Relaxed structures: CaO

In CaO, every Ca atom was replaced by Zn or Ba. Each began in the structure of CaO, and the atoms and the lattice relaxed within its symmetry.

CaO (Pm-3m), unstable to distortion according to a learned potential, relaxed in r2SCAN (our DFT code):
{"group": "Pm-3m", "cell": {"a": 2.903}, "sites": [["Ca", "1a", 0, 0, 0], ["O", "1b", 0.5, 0.5, 0.5]]}

CaO (Pm-3m), unstable to distortion according to a learned potential, relaxed in PBEsol (Quantum ESPRESSO):
{"group": "Pm-3m", "cell": {"a": 2.888}, "sites": [["Ca", "1a", 0, 0, 0], ["O", "1b", 0.5, 0.5, 0.5]]}

CaO (Pm-3m), unstable to distortion according to a learned potential, relaxed in revTPSS (VASP):
{"group": "Pm-3m", "cell": {"a": 2.922}, "sites": [["Ca", "1a", 0, 0, 0], ["O", "1b", 0.5, 0.5, 0.5]]}

ZnO (Pm-3m), unstable to distortion according to a learned potential, relaxed in r2SCAN (our DFT code):
{"group": "Pm-3m", "cell": {"a": 2.646}, "sites": [["O", "1b", 0.5, 0.5, 0.5], ["Zn", "1a", 0, 0, 0]]}

ZnO (Pm-3m), unstable to distortion according to a learned potential, relaxed in PBEsol (Quantum ESPRESSO):
{"group": "Pm-3m", "cell": {"a": 2.645}, "sites": [["O", "1b", 0.5, 0.5, 0.5], ["Zn", "1a", 0, 0, 0]]}

ZnO (Pm-3m), unstable to distortion according to a learned potential, relaxed in revTPSS (VASP):
{"group": "Pm-3m", "cell": {"a": 2.648}, "sites": [["O", "1b", 0.5, 0.5, 0.5], ["Zn", "1a", 0, 0, 0]]}

BaO (Pm-3m), unstable to distortion according to a learned potential, relaxed in r2SCAN (our DFT code):
{"group": "Pm-3m", "cell": {"a": 3.319}, "sites": [["Ba", "1a", 0, 0, 0], ["O", "1b", 0.5, 0.5, 0.5]]}

BaO (Pm-3m), unstable to distortion according to a learned potential, relaxed in PBEsol (Quantum ESPRESSO):
{"group": "Pm-3m", "cell": {"a": 3.296}, "sites": [["Ba", "1a", 0, 0, 0], ["O", "1b", 0.5, 0.5, 0.5]]}

BaO (Pm-3m), unstable to distortion according to a learned potential, relaxed in revTPSS (VASP):
{"group": "Pm-3m", "cell": {"a": 3.303}, "sites": [["Ba", "1a", 0, 0, 0], ["O", "1b", 0.5, 0.5, 0.5]]}
